Relaxed structures from a DFT study of the intrinsic stacking fault on (111) in a random zinc-blende Al0.75In0.25As alloy

They can include metastable forms and reference structures, such as a clean host or a free molecule. Learned potentials proposed many of the starting structures, and made any amorphous part.

The alloy (54 Al, 72 As and 18 In atoms), relaxed in r2SCAN:
144
Lattice="12.265 -7.0812 0 0 14.1624 0 0 -2.3604 20.0533" pbc="T T T"
Al 10.194 -5.892 0.394
Al 1.986 1.197 0.391
In 10.301 1.179 0.367
Al 0.027 4.705 0.383
Al 4.057 4.754 0.437
Al 8.198 4.831 0.405
Al 12.24 4.772 0.378
Al 2.087 8.21 0.391
Al 6.149 8.219 0.433
Al 8.229 -2.424 0.471
In 6.087 1.188 0.473
In 4.036 11.762 0.454
As 0.027 4.84 2.847
As 0.007 11.945 2.848
As 10.093 -5.918 2.865
As 8.166 -2.361 2.946
As 2.118 1.125 2.851
As 4.08 4.7 2.916
As 8.181 4.872 2.867
As 2.187 8.201 2.867
As 6.12 8.272 2.911
As 10.258 1.067 2.96
As 4.059 -2.39 3.075
As 6.017 1.095 3.079
Al 8.13 -4.706 3.729
In 12.25 -4.712 3.736
Al 10.231 -1.24 3.748
In 8.178 2.4 3.74
Al 2.073 5.901 3.749
Al 6.101 5.93 3.688
Al 10.229 5.941 3.725
Al 2.044 -1.157 3.776
Al 6.107 -1.242 3.82
Al 4.04 2.354 3.751
Al 4.114 9.422 3.781
In 0.076 9.478 3.773
As 6.026 5.971 6.132
As 8.154 -4.587 6.193
As 10.347 -1.268 6.205
As 3.945 2.29 6.209
As 2.04 5.887 6.242
As 10.342 5.854 6.197
As 2.018 -1.175 6.257
As 6.02 -1.238 6.281
As 8.316 2.435 6.33
As 4.069 9.45 6.266
As 12.231 -4.746 6.365
As 0.05 9.439 6.393
Al 4.054 7.105 7.025
Al 6.103 -3.556 7.115
Al 10.204 -3.558 7.086
Al 0.014 -0.011 7.107
Al 4.034 -0.011 7.092
In 8.209 -0.047 7.126
Al 2.001 3.533 7.061
In 6.086 3.542 7.088
Al 10.307 3.572 7.146
Al 0.019 7.065 7.055
In 8.196 7.101 7.075
Al 2.06 10.657 7.096
As 10.064 -3.635 9.546
As 12.145 0.043 9.499
As 2.045 3.432 9.503
As 4.201 7.129 9.473
As 12.234 -7.07 9.582
As 6.131 -3.547 9.608
As 4.108 0.043 9.584
As 10.251 3.567 9.618
As 2.036 10.8 9.552
As 8.191 -0.026 9.75
As 6.278 3.469 9.691
As 8.182 7.048 9.707
Al 4.103 -2.313 10.343
Al 10.206 -5.924 10.442
In 12.205 -2.402 10.441
Al 2.019 1.148 10.393
Al 12.245 4.778 10.43
In 2.044 8.306 10.388
Al 6.156 8.257 10.438
Al 8.162 -2.383 10.463
Al 6.16 1.158 10.474
Al 10.213 1.222 10.452
In 4.118 4.705 10.468
Al 8.237 4.707 10.484
As 4.065 -2.357 12.78
As 10.201 -5.882 12.926
As 8.327 -2.305 12.933
As 10.296 1.225 12.937
As 1.899 1.26 12.871
As 6.255 1.253 12.946
As 12.142 4.811 12.905
As 6.118 8.081 12.918
As 8.199 4.712 12.958
As 2.041 8.102 13.008
As 0.014 4.719 13.072
As 4.077 4.67 13.086
In 6.158 -3.575 13.725
Al 8.268 0.046 13.733
Al 8.214 7.05 13.748
Al 12.215 -7.043 13.783
Al 10.269 -3.568 13.794
Al 12.245 -0.022 13.832
In 4.06 0.056 13.767
Al 2.031 3.526 13.83
Al 6.17 3.577 13.788
Al 10.214 3.558 13.789
Al 4.075 7.007 13.836
In 1.984 10.599 13.804
As 8.3 0.088 16.203
As 8.315 7.049 16.225
As 10.361 -3.639 16.26
As 5.989 -3.485 16.324
As 0.02 -0.017 16.285
As 12.236 -0.023 16.313
As 2.081 3.491 16.308
As 10.239 3.563 16.279
As 6.149 3.712 16.251
As 3.952 7.023 16.304
As 3.972 -0.036 16.383
As 1.976 10.589 16.434
Al 10.28 -5.936 17.137
Al 3.985 -2.361 17.145
In 8.218 -2.373 17.092
In 6.139 1.24 17.141
Al 10.261 1.237 17.113
Al 0.064 4.692 17.085
Al 4.074 4.712 17.132
Al 8.217 4.748 17.1
Al 12.235 4.743 17.148
In 6.14 8.205 17.147
Al 1.999 1.176 17.17
Al 1.975 8.225 17.151
As 0.15 4.63 19.543
As 10.255 -5.912 19.634
As 3.947 -2.321 19.574
As 2.051 1.178 19.649
As 10.197 1.316 19.585
As 4.121 4.719 19.618
As 8.181 4.77 19.581
As 12.225 4.758 19.627
As 1.898 8.164 19.614
As 8.174 -2.493 19.688
As 6.148 1.33 19.757
As 6.232 8.182 19.755

The alloy (54 Al, 72 As and 18 In atoms), relaxed in r2SCAN:
144
Lattice="12.265 -7.0812 0 0 14.1624 0 2.0442 1.1802 20.0519" pbc="T T T"
Al 12.292 -2.372 0.384
Al 1.989 1.201 0.387
In 10.299 1.181 0.373
Al 4.059 4.759 0.438
Al 8.204 4.828 0.413
Al 12.242 4.765 0.38
Al 2.088 8.211 0.391
Al 6.152 8.221 0.432
Al 10.192 8.269 0.393
Al 8.223 -2.423 0.471
In 6.083 1.195 0.469
In 4.037 11.762 0.454
As 12.292 -2.245 2.849
As 2.119 1.124 2.848
As 12.269 4.854 2.848
As 8.164 -2.363 2.946
As 4.08 4.696 2.918
As 8.182 4.863 2.876
As 2.185 8.197 2.865
As 10.089 8.238 2.864
As 6.121 8.268 2.908
As 10.256 1.066 2.967
As 6.017 1.096 3.076
As 4.059 11.771 3.072
In 12.248 -4.718 3.732
Al 10.232 -1.241 3.75
Al 2.075 5.898 3.749
Al 6.102 5.928 3.688
Al 10.229 5.937 3.73
Al 8.129 9.455 3.727
Al 6.107 -1.24 3.817
Al 4.041 2.351 3.759
In 8.176 2.394 3.76
In 12.342 2.392 3.78
Al 4.113 9.419 3.77
Al 2.04 13.003 3.766
As 6.028 5.978 6.133
As 10.359 -1.266 6.209
As 3.954 2.285 6.22
As 2.047 5.885 6.242
As 10.342 5.857 6.203
As 4.069 9.45 6.249
As 8.153 9.583 6.189
As 2.011 12.984 6.243
As 6.025 -1.23 6.277
As 12.231 -4.749 6.362
As 8.321 2.43 6.354
As 12.322 2.361 6.401
Al 4.055 7.113 7.024
Al 10.206 -3.558 7.083
In 8.22 -0.059 7.145
Al 4.023 -0.029 7.087
Al 12.298 -0.014 7.06
Al 2.002 3.527 7.054
In 6.09 3.552 7.1
In 8.195 7.109 7.075
Al 12.281 7.067 7.113
Al 6.094 10.613 7.094
Al 2.071 10.66 7.09
Al 10.315 3.576 7.157
As 10.06 -3.64 9.541
As 12.168 0.044 9.506
As 2.04 3.419 9.494
As 4.201 7.143 9.473
As 2.056 10.8 9.545
As 4.084 0 9.577
As 10.268 3.573 9.632
As 12.237 7.083 9.591
As 6.111 10.616 9.579
As 6.28 3.479 9.708
As 8.175 7.06 9.706
As 8.201 -0.051 9.774
In 12.203 -2.408 10.425
Al 2.022 1.142 10.402
Al 6.131 1.136 10.396
Al 10.23 1.22 10.449
In 4.099 4.716 10.447
Al 12.283 4.769 10.444
Al 10.21 8.234 10.441
In 2.057 8.324 10.419
Al 6.153 8.281 10.435
Al 4.107 11.82 10.408
Al 8.133 -2.429 10.463
Al 8.253 4.724 10.484
As 6.083 1.175 12.825
As 8.168 -2.555 12.937
As 1.913 1.271 12.884
As 10.379 1.26 12.925
As 12.338 4.768 12.929
As 6.116 8.206 12.921
As 10.241 8.263 12.924
As 4.087 11.649 12.882
As 8.319 4.8 12.953
As 12.226 -2.341 13.052
As 3.925 4.81 13.05
As 2.061 8.268 13.057
In 8.209 -0.034 13.709
Al 8.201 7.139 13.745
Al 10.241 -3.589 13.789
In 4 -0.049 13.802
Al 12.314 -0.001 13.811
Al 1.972 3.556 13.846
In 6.126 3.596 13.789
Al 10.323 3.597 13.752
Al 4.089 7.113 13.839
Al 12.251 7.102 13.77
Al 6.1 10.53 13.771
Al 2.041 10.613 13.793
As 10.346 3.632 16.215
As 8.179 7.265 16.219
As 10.349 -3.579 16.255
As 12.412 -0.087 16.275
As 8.042 0.055 16.314
As 2.06 3.51 16.332
As 4.134 7.055 16.313
As 12.275 7.107 16.266
As 2.021 10.61 16.283
As 5.981 10.559 16.253
As 4.016 -0.04 16.431
As 6.03 3.503 16.402
In 8.161 -2.42 17.132
Al 12.319 -2.391 17.149
Al 6.034 1.173 17.139
In 10.262 1.17 17.102
In 8.187 4.8 17.138
Al 12.312 4.783 17.103
Al 2.115 8.251 17.085
Al 6.121 8.267 17.131
Al 10.251 8.28 17.101
Al 4.02 11.76 17.141
Al 2.008 1.187 17.163
Al 4.052 4.724 17.164
As 2.193 8.177 19.543
As 12.297 -2.368 19.642
As 2.005 1.211 19.638
As 5.991 1.218 19.569
As 4.098 4.727 19.646
As 12.246 4.856 19.578
As 6.17 8.267 19.616
As 10.224 8.303 19.581
As 3.946 11.702 19.606
As 8.271 -2.439 19.743
As 10.216 1.051 19.695
As 8.195 4.88 19.755

The alloy (54 Al, 72 As and 18 In atoms), relaxed in r2SCAN:
144
Lattice="12.265 -7.0812 0 0 14.1624 0 -2.0442 1.1802 20.0522" pbc="T T T"
Al 10.198 -5.887 0.396
Al 1.986 1.202 0.392
In 10.297 1.183 0.366
Al 0.024 4.709 0.386
Al 4.055 4.758 0.44
Al 8.204 4.831 0.407
Al 2.082 8.212 0.39
Al 6.148 8.22 0.431
Al -0.02 11.853 0.381
Al 8.225 -2.424 0.469
In 6.085 1.19 0.466
In 4.033 11.755 0.456
As 8.168 -2.365 2.942
As 2.119 1.126 2.854
As 4.079 4.695 2.921
As 0.028 4.836 2.851
As 8.185 4.868 2.869
As 2.185 8.198 2.864
As 10.098 8.245 2.867
As 6.121 8.266 2.907
As 0.011 11.943 2.85
As 10.261 1.068 2.959
As 6.017 1.094 3.073
As 4.058 11.769 3.075
Al 10.232 -1.239 3.745
In -0.012 2.367 3.75
In 8.178 2.396 3.741
Al 6.101 5.926 3.688
Al 10.231 5.94 3.725
Al 8.129 9.453 3.723
Al 2.046 -1.155 3.779
Al 6.108 -1.243 3.808
Al 4.042 2.35 3.763
Al 2.074 5.9 3.752
Al 4.114 9.417 3.773
In 0.078 9.478 3.775
As 6.019 5.969 6.134
As 8.146 -4.586 6.184
As 10.35 -1.262 6.201
As 3.944 2.284 6.227
As 2.039 5.893 6.246
As 10.337 5.855 6.198
As 6.025 -1.235 6.265
As 8.317 2.434 6.331
As 4.068 9.448 6.253
As 2.015 12.994 6.262
As -0.035 2.337 6.382
As 0.055 9.45 6.396
Al 4.054 7.111 7.031
Al 10.194 -3.553 7.073
In 8.21 -0.05 7.124
Al 4.044 -0.029 7.101
Al 2.003 3.541 7.075
In 6.088 3.539 7.095
Al 10.305 3.572 7.147
Al 0.021 7.077 7.054
In 8.188 7.102 7.07
Al 6.094 10.613 7.097
Al 2.073 10.663 7.09
Al 0.004 14.146 7.122
As 10.039 -3.635 9.527
As 2.049 3.444 9.519
As -0.113 7.138 9.497
As 4.205 7.143 9.482
As 2.061 10.8 9.545
As 4.128 0 9.597
As 10.249 3.558 9.62
As 6.119 10.621 9.583
As -0.049 14.153 9.601
As 8.196 -0.041 9.747
As 6.288 3.46 9.699
As 8.167 7.046 9.7
Al 2.033 1.127 10.33
Al 4.113 -2.351 10.423
In -0.092 4.685 10.404
Al 10.18 8.247 10.433
In 2.047 8.318 10.405
Al 6.162 8.287 10.436
Al -0.002 11.816 10.427
Al 8.133 -2.396 10.461
Al 6.17 1.146 10.477
Al 10.207 1.212 10.458
In 4.139 4.72 10.472
Al 8.244 4.713 10.489
As 2.017 1.186 12.771
As 10.1 -5.812 12.908
As 8.146 -2.36 12.939
As 6.27 1.246 12.947
As 10.247 1.188 12.948
As 6.137 8.261 12.923
As 0.006 11.647 12.896
As 4.09 11.626 12.904
As -0.153 4.796 13.021
As 8.251 4.758 12.964
As 2.041 8.205 13.037
As 4.215 4.812 13.088
In 4.106 -0.036 13.724
Al 8.239 -0.019 13.75
Al 10.148 -3.519 13.825
Al 10.226 3.513 13.789
In 2.019 3.577 13.814
Al 6.236 3.584 13.778
Al -0.018 7.102 13.825
Al 8.159 7.105 13.773
Al 4.124 7.151 13.817
Al 2.028 10.549 13.781
Al 6.163 10.585 13.757
In -0.059 14.122 13.785
As 6.268 -3.57 16.231
As 8.334 -0.095 16.228
As 6.262 3.624 16.237
As 10.232 -3.567 16.314
As 3.946 0.058 16.324
As 10.204 3.515 16.279
As 0.037 7.049 16.304
As 8.186 7.107 16.268
As 4.102 7.272 16.275
As 1.902 10.57 16.261
As 1.93 3.496 16.423
As -0.07 14.123 16.419
Al 8.233 -2.386 17.135
In 6.187 1.153 17.088
Al 10.288 1.16 17.081
In 4.097 4.79 17.148
Al 8.232 4.779 17.104
Al 2.023 8.273 17.133
Al 6.176 8.296 17.114
In 4.084 11.744 17.135
Al -0.067 11.762 17.136
Al 1.937 1.168 17.156
Al -0.049 4.724 17.168
Al 10.186 8.272 17.151
As -1.901 8.174 19.539
As 10.183 -5.866 19.629
As 8.208 -2.364 19.632
As 1.898 1.214 19.582
As 0.004 4.727 19.649
As 8.161 4.86 19.579
As 2.073 8.266 19.618
As 6.141 8.313 19.59
As -0.147 11.702 19.603
As 6.129 1.046 19.684
As 4.183 11.722 19.745
As 4.104 4.877 19.763

The alloy (54 Al, 72 As and 18 In atoms), relaxed in r2SCAN:
144
Lattice="12.265 -7.0812 0 0 14.1624 0 2.0442 1.1802 20.0532" pbc="T T T"
Al 12.299 -2.37 0.376
Al 2.003 1.206 0.383
In 10.291 1.17 0.372
Al 4.062 4.766 0.438
Al 8.187 4.826 0.41
Al 12.234 4.768 0.395
Al 2.088 8.219 0.403
Al 6.151 8.223 0.431
Al 10.191 8.269 0.398
In 4.046 11.774 0.444
Al 8.23 -2.424 0.473
In 6.09 1.194 0.469
As 12.296 -2.246 2.844
As 2.128 1.125 2.844
As 8.17 -2.363 2.948
As 4.084 4.701 2.92
As 8.174 4.866 2.873
As 12.268 4.858 2.862
As 2.185 8.201 2.875
As 10.092 8.239 2.868
As 6.122 8.272 2.909
As 10.256 1.061 2.966
As 6.02 1.095 3.072
As 4.062 11.777 3.064
In 12.254 -4.719 3.73
In 8.178 2.396 3.748
Al 6.1 5.933 3.696
Al 10.222 5.937 3.733
Al 8.132 9.454 3.73
Al 6.11 -1.24 3.812
Al 10.237 -1.245 3.753
Al 4.046 2.353 3.753
In 12.337 2.392 3.785
Al 2.074 5.9 3.753
Al 4.115 9.426 3.769
Al 2.045 13.006 3.77
As 6.022 5.978 6.141
As 10.356 -1.272 6.212
As 3.951 2.282 6.212
As 10.331 5.849 6.207
As 2.04 5.89 6.247
As 4.066 9.456 6.249
As 8.153 9.573 6.193
As 2.013 12.984 6.25
As 6.023 -1.233 6.27
As 8.309 2.424 6.339
As 12.234 -4.755 6.361
As 12.308 2.359 6.407
Al 2.005 3.529 7.049
Al 4.051 7.12 7.023
Al 10.209 -3.566 7.081
In 8.215 -0.061 7.136
Al 4.03 -0.026 7.09
Al 12.288 -0.013 7.073
In 6.085 3.547 7.095
In 8.191 7.102 7.093
Al 12.275 7.06 7.11
Al 6.099 10.612 7.094
Al 2.062 10.657 7.091
Al 10.293 3.566 7.159
As 10.075 -3.647 9.54
As 12.154 0.048 9.523
As 2.058 3.422 9.486
As 4.202 7.162 9.471
As 2.046 10.794 9.547
As 4.103 0.006 9.585
As 10.228 3.555 9.633
As 12.233 7.068 9.587
As 6.13 10.624 9.578
As 6.272 3.472 9.7
As 8.177 7.054 9.728
As 8.195 -0.049 9.762
In 12.22 -2.413 10.413
Al 2.024 1.133 10.364
Al 6.148 1.141 10.425
In 4.113 4.733 10.43
Al 12.244 4.74 10.413
Al 10.215 8.23 10.444
In 2.048 8.319 10.423
Al 6.16 8.294 10.431
Al 4.11 11.818 10.376
Al 8.158 -2.415 10.451
Al 10.203 1.209 10.472
Al 8.223 4.717 10.509
As 1.928 1.25 12.819
As 4.082 11.67 12.825
As 8.323 -2.48 12.91
As 6.212 1.229 12.862
As 12.134 4.64 12.871
As 10.244 8.243 12.923
As 6.138 8.278 12.91
As 12.312 -2.366 13.033
As 10.244 1.165 12.96
As 8.163 4.742 12.987
As 4.068 4.913 13.027
As 2.031 8.274 13.059
Al 10.272 -1.208 13.728
Al 8.2 2.371 13.733
Al 10.215 5.905 13.746
Al 8.203 9.368 13.745
Al 12.233 -4.712 13.797
In 6.173 -1.229 13.766
In 4.065 2.417 13.788
Al 12.257 2.364 13.796
Al 6.137 5.964 13.781
Al 4.107 9.408 13.782
In 2 12.966 13.761
Al 2.02 5.945 13.861
As 10.341 -1.284 16.177
As 8.05 2.303 16.191
As 10.348 5.953 16.217
As 8.176 9.266 16.218
As 12.281 -4.727 16.291
As 12.398 2.462 16.272
As 2.032 5.914 16.333
As 5.995 5.972 16.25
As 4.127 9.472 16.267
As 6.013 -1.152 16.387
As 4.028 2.395 16.411
As 2.066 13.029 16.394
In 8.191 -2.425 17.128
Al 12.305 -2.391 17.139
Al 6.053 1.193 17.105
In 10.244 1.163 17.069
In 8.166 4.77 17.108
Al 12.306 4.779 17.131
Al 2.113 8.277 17.083
Al 6.116 8.26 17.124
Al 10.251 8.256 17.097
Al 2.019 1.203 17.183
Al 4.054 4.749 17.156
Al 4.037 11.78 17.163
As 6.003 1.23 19.547
As 2.199 8.184 19.548
As 12.301 -2.37 19.641
As 4.111 4.734 19.645
As 12.232 4.852 19.608
As 6.165 8.275 19.618
As 10.222 8.304 19.584
As 3.942 11.711 19.63
As 8.282 -2.438 19.745
As 10.209 1.041 19.673
As 2.011 1.215 19.66
As 8.184 4.872 19.735

The alloy (54 Al, 72 As and 18 In atoms), relaxed in r2SCAN:
144
Lattice="12.265 -7.0812 0 0 14.1624 0 -2.0442 1.1802 20.0507" pbc="T T T"
Al 1.985 1.2 0.386
In 10.306 1.18 0.383
Al 0.041 4.702 0.385
Al 4.051 4.764 0.435
Al 8.198 4.829 0.409
Al 2.082 8.221 0.392
Al 6.148 8.224 0.442
Al 10.205 8.258 0.391
Al -0.028 11.853 0.381
Al 8.234 -2.428 0.481
In 6.077 1.193 0.463
In 4.024 11.77 0.451
As 2.119 1.126 2.846
As 4.076 4.699 2.919
As 0.035 4.836 2.85
As 8.179 4.865 2.872
As 2.183 8.204 2.867
As 10.098 8.235 2.864
As 6.12 8.268 2.917
As 0.005 11.944 2.852
As 8.169 -2.367 2.954
As 10.26 1.067 2.974
As 6.009 1.094 3.07
As 4.054 11.775 3.071
In -0.012 2.364 3.738
In 8.17 2.393 3.743
Al 6.099 5.927 3.693
Al 10.226 5.936 3.732
Al 8.134 9.448 3.728
Al 2.042 -1.153 3.776
Al 6.105 -1.241 3.812
Al 10.237 -1.244 3.75
Al 4.038 2.353 3.758
Al 2.075 5.905 3.756
Al 4.112 9.424 3.773
In 0.077 9.48 3.784
As 6.025 5.973 6.139
As 8.157 -4.591 6.19
As 10.358 -1.273 6.208
As 3.949 2.282 6.22
As 10.337 5.848 6.204
As 6.023 -1.234 6.271
As 8.308 2.426 6.334
As 2.046 5.893 6.25
As 4.068 9.456 6.254
As 2.017 12.989 6.257
As -0.022 2.326 6.366
As 0.051 9.442 6.405
Al 4.058 7.119 7.029
Al 10.215 -3.569 7.073
In 8.215 -0.059 7.127
Al 4.035 -0.024 7.105
Al 2.008 3.536 7.065
In 6.084 3.544 7.1
Al 10.297 3.563 7.149
Al 0.023 7.068 7.064
In 8.194 7.101 7.085
Al 6.101 10.612 7.095
Al 2.065 10.663 7.094
Al 0.009 14.141 7.115
As 10.079 -3.657 9.526
As 2.052 3.436 9.507
As -0.118 7.127 9.511
As 4.205 7.166 9.478
As 2.04 10.807 9.548
As 6.127 -3.535 9.58
As 4.108 0.012 9.606
As 10.226 3.547 9.621
As -0.042 14.149 9.592
As 6.261 3.475 9.706
As 8.173 7.051 9.719
As 8.19 -0.049 9.752
Al 8.172 -2.417 10.425
Al 4.107 -2.343 10.39
Al 2.016 1.136 10.362
Al 6.16 1.15 10.45
In -0.065 4.676 10.425
In 2.039 8.326 10.395
Al 6.169 8.299 10.435
Al -0.034 11.821 10.417
Al 10.198 1.202 10.461
In 4.111 4.745 10.461
Al 8.225 4.711 10.488
Al 10.204 8.225 10.451
As 1.912 1.251 12.811
As 4.083 11.665 12.844
As 8.366 -2.485 12.87
As 6.251 1.245 12.896
As 10.244 1.153 12.947
As 10.227 8.238 12.936
As 6.16 8.288 12.917
As -0.153 11.715 12.877
As 0.018 4.73 13.05
As 8.175 4.736 12.955
As 2.017 8.283 13.023
As 4.077 4.932 13.067
In 6.22 -1.249 13.699
In 1.979 12.96 13.745
Al 10.249 -1.189 13.792
Al -0.054 2.377 13.784
In 4.063 2.409 13.752
Al 8.254 2.396 13.771
Al 10.197 5.903 13.77
Al 1.996 5.967 13.839
Al 6.185 5.969 13.774
Al -0.024 9.431 13.787
Al 4.098 9.376 13.762
Al 8.21 9.402 13.778
As 6.265 5.961 16.241
As 4.093 9.272 16.232
As 8.196 -4.723 16.275
As 6.262 -1.3 16.299
As 10.206 -1.172 16.282
As -0.053 2.388 16.268
As 8.324 2.451 16.255
As 10.245 5.944 16.259
As 1.889 5.97 16.294
As 0.024 9.471 16.268
As 3.964 2.293 16.354
As 1.926 13.011 16.374
Al 10.212 -5.889 17.11
Al 1.927 1.185 17.117
In 6.19 1.161 17.115
Al 10.289 1.181 17.079
Al -0.054 4.723 17.129
In 4.077 4.79 17.139
Al 8.242 4.781 17.099
Al 2.021 8.27 17.127
Al 6.172 8.266 17.107
Al -0.067 11.789 17.126
Al 8.246 -2.405 17.16
In 4.084 11.732 17.159
As -1.891 8.17 19.543
As 10.193 -5.874 19.604
As 1.89 1.225 19.556
As 0.016 4.717 19.624
As 8.154 4.854 19.583
As 2.074 8.279 19.619
As 6.135 8.311 19.59
As -0.158 11.711 19.6
As 8.225 -2.378 19.657
As 6.132 1.047 19.713
As 4.097 4.883 19.76
As 4.181 11.728 19.77

The alloy (54 Al, 72 As and 18 In atoms), relaxed in r2SCAN:
144
Lattice="12.265 -7.0812 0 0 14.1624 0 0 -2.3604 20.0526" pbc="T T T"
Al 10.195 -5.898 0.387
Al 1.989 1.19 0.388
In 10.299 1.172 0.372
Al 0.024 4.705 0.393
Al 4.057 4.765 0.449
Al 8.2 4.828 0.419
Al 12.239 4.769 0.382
Al 2.082 8.23 0.385
Al 6.155 8.233 0.431
Al 8.229 -2.431 0.475
In 6.083 1.176 0.461
In 4.036 11.766 0.452
As 2.122 1.119 2.848
As 10.095 -5.923 2.86
As 8.167 -2.369 2.95
As 4.08 4.701 2.929
As 0.026 4.836 2.856
As 8.181 4.868 2.879
As 2.182 8.207 2.862
As 6.125 8.275 2.909
As 0.005 11.938 2.853
As 10.255 1.062 2.965
As 4.06 -2.391 3.069
As 6.013 1.088 3.068
Al 8.135 -4.711 3.733
In 12.253 -4.72 3.734
In 8.171 2.393 3.74
Al 6.102 5.935 3.693
Al 10.228 5.939 3.731
Al 2.044 -1.16 3.773
Al 6.107 -1.245 3.815
Al 10.231 -1.244 3.755
Al 4.041 2.35 3.755
Al 2.073 5.907 3.752
Al 4.114 9.422 3.771
In 0.072 9.474 3.782
As 6.024 5.982 6.139
As 8.158 -4.585 6.197
As 10.352 -1.269 6.214
As 3.949 2.285 6.215
As 2.043 5.896 6.246
As 10.334 5.855 6.204
As 2.018 -1.175 6.252
As 6.023 -1.235 6.274
As 8.31 2.428 6.33
As 4.069 9.46 6.253
As 12.236 -4.752 6.364
As 0.047 9.442 6.402
Al 4.055 7.125 7.026
Al 6.103 -3.551 7.105
Al 10.213 -3.563 7.086
In 8.211 -0.055 7.133
Al 0.013 -0.021 7.107
Al 4.035 -0.022 7.097
Al 2.003 3.535 7.053
In 6.086 3.548 7.089
Al 10.297 3.568 7.146
Al 0.023 7.068 7.067
In 8.191 7.106 7.093
Al 2.062 10.66 7.091
As 10.078 -3.652 9.545
As 12.151 0.039 9.516
As 2.046 3.428 9.493
As 4.201 7.166 9.475
As 2.04 10.796 9.545
As 12.236 -7.102 9.582
As 6.134 -3.541 9.595
As 4.11 0.01 9.595
As 10.23 3.551 9.617
As 6.271 3.471 9.694
As 8.172 7.054 9.728
As 8.189 -0.047 9.758
Al 10.221 -5.945 10.436
In 12.21 -2.41 10.441
Al 4.106 -2.345 10.373
Al 2.023 1.133 10.357
Al 6.155 1.151 10.447
In 4.112 4.734 10.421
Al 12.237 4.737 10.419
In 2.038 8.32 10.412
Al 8.17 -2.409 10.455
Al 10.202 1.205 10.451
Al 8.228 4.713 10.486
Al 6.157 8.29 10.455
As 4.073 -2.491 12.819
As 1.928 1.254 12.808
As 10.257 -5.939 12.911
As 8.351 -2.461 12.914
As 10.246 1.166 12.93
As 6.235 1.252 12.894
As 12.119 4.639 12.882
As 6.137 8.272 12.946
As 8.178 4.738 12.955
As 4.073 4.921 13.015
As 2.01 8.278 13.044
As 0.034 4.724 13.07
Al 8.232 -4.787 13.71
In 1.986 -1.192 13.749
In 6.177 -1.23 13.728
Al 8.246 2.391 13.749
Al 12.231 -4.721 13.794
Al 10.275 -1.165 13.789
In 4.059 2.426 13.776
Al 12.233 2.358 13.797
Al 6.162 5.928 13.775
Al 10.201 5.898 13.777
Al 4.077 9.406 13.776
Al 2.03 5.955 13.851
As 8.309 -4.841 16.161
As 8.297 2.412 16.222
As 6.135 5.737 16.239
As 12.263 -4.726 16.285
As 6.01 -1.24 16.333
As 10.354 -1.084 16.269
As 2.07 5.931 16.316
As 10.238 5.904 16.274
As 0.008 9.494 16.281
As 3.975 9.479 16.254
As 1.989 -1.141 16.381
As 3.934 2.417 16.391
Al 10.273 -5.934 17.129
Al 3.989 -2.372 17.106
In 8.223 -2.404 17.086
Al 10.271 1.242 17.11
Al 0.059 4.716 17.081
Al 8.214 4.723 17.096
Al 12.241 4.737 17.139
In 6.135 8.218 17.111
Al 1.991 8.27 17.11
Al 1.983 1.189 17.193
In 6.135 1.238 17.166
Al 4.071 4.734 17.153
As 3.941 -2.327 19.548
As 0.152 4.628 19.546
As 10.256 -5.913 19.634
As 10.196 1.312 19.592
As 4.123 4.741 19.64
As 12.228 4.748 19.626
As 8.179 4.763 19.583
As 1.897 8.183 19.588
As 8.176 -2.507 19.688
As 2.053 1.18 19.673
As 6.23 8.194 19.731
As 6.147 1.331 19.783
